Relaxed surfaces of Pr5As4In (Cmcm)

Miller indices refer to the conventional cell with roughly a = 4.3 Å, b = 61.2 Å, c = 4.3 Å. A slab's termination, or an adsorbate's site, needn't be the most stable one. Unless it was free, the lattice is the bulk crystal's, which may come from another functional.

A (010) slab (8 As, 2 In and 10 Pr atoms), relaxed in RPBE with the first 16 atoms held:
20
Lattice="4.3501 0 0 0 4.4087 0 0 0 43.7632" pbc="T T F"
Pr 0 1.102 6.704
In 2.175 3.307 7.461
In 2.175 1.102 9.433
Pr 0 3.307 10.306
As 0 3.307 13.26
Pr 2.175 1.102 13.362
As 2.175 1.102 16.317
Pr 0 3.307 16.391
Pr 2.175 1.102 19.428
As 0 3.307 19.398
As 2.175 1.102 22.463
Pr 0 3.307 22.476
Pr 2.175 1.102 25.518
As 0 3.307 25.53
As 2.175 1.102 28.595
Pr 0 3.307 28.565
Pr 2.175 1.102 31.648
As 0 3.307 31.644
Pr 0 3.307 34.595
As 2.175 1.102 34.745

A (010) slab with H added as an adsorbate (16 As, 1 H, 4 In and 20 Pr atoms), relaxed in RPBE with the first 34 atoms held:
41
Lattice="4.3501 4.4087 0 -4.3501 4.4087 0 0 0 43.7632" pbc="T T F"
As -2.175 5.511 6.535
As 2.175 5.511 6.535
Pr 0 3.307 6.661
Pr 0 7.715 6.661
As 0 3.307 9.587
As 0 7.715 9.587
Pr -2.175 5.511 9.661
Pr 2.175 5.511 9.661
Pr 0 3.307 12.698
As -2.175 5.511 12.668
As 2.175 5.511 12.668
Pr 0 7.715 12.698
As 0 3.307 15.733
Pr -2.175 5.511 15.746
Pr 2.175 5.511 15.746
As 0 7.715 15.733
Pr 0 3.307 18.788
As -2.175 5.511 18.8
As 2.175 5.511 18.8
Pr 0 7.715 18.788
Pr -2.175 5.511 21.835
Pr 2.175 5.511 21.835
As 0 3.307 21.865
As 0 7.715 21.865
Pr 0 3.307 24.873
As -2.175 5.511 24.947
As 2.175 5.511 24.947
Pr 0 7.715 24.873
Pr -2.175 5.511 27.902
Pr 2.175 5.511 27.902
As 0 3.307 28.003
As 0 7.715 28.003
Pr 0 3.307 30.957
Pr 0 7.715 30.957
In -2.176 5.507 31.909
In 2.176 5.507 31.909
In -2.511 3.296 33.862
In 2.511 3.296 33.862
Pr 0 1.437 34.759
Pr 0 5.151 34.765
H 0 3.289 36.126

A (010) slab (16 As, 4 In and 20 Pr atoms), relaxed in RPBE with the first 34 atoms held:
40
Lattice="4.3501 4.4087 0 -4.3501 4.4087 0 0 0 43.7632" pbc="T T F"
As -2.175 5.511 6.535
As 2.175 5.511 6.535
Pr 0 3.307 6.661
Pr 0 7.715 6.661
As 0 3.307 9.587
As 0 7.715 9.587
Pr -2.175 5.511 9.661
Pr 2.175 5.511 9.661
Pr 0 3.307 12.698
As -2.175 5.511 12.668
As 2.175 5.511 12.668
Pr 0 7.715 12.698
As 0 3.307 15.733
Pr -2.175 5.511 15.746
Pr 2.175 5.511 15.746
As 0 7.715 15.733
Pr 0 3.307 18.788
As -2.175 5.511 18.8
As 2.175 5.511 18.8
Pr 0 7.715 18.788
Pr -2.175 5.511 21.835
Pr 2.175 5.511 21.835
As 0 3.307 21.865
As 0 7.715 21.865
Pr 0 3.307 24.873
As -2.175 5.511 24.947
As 2.175 5.511 24.947
Pr 0 7.715 24.873
Pr -2.175 5.511 27.902
Pr 2.175 5.511 27.902
As 0 3.307 28.003
As 0 7.715 28.003
Pr 0 3.307 30.957
Pr 0 7.715 30.957
In -2.175 5.511 31.819
In 2.175 5.511 31.819
In -2.181 3.307 33.785
In 2.181 3.307 33.785
Pr 0 1.108 34.552
Pr 0 5.505 34.552
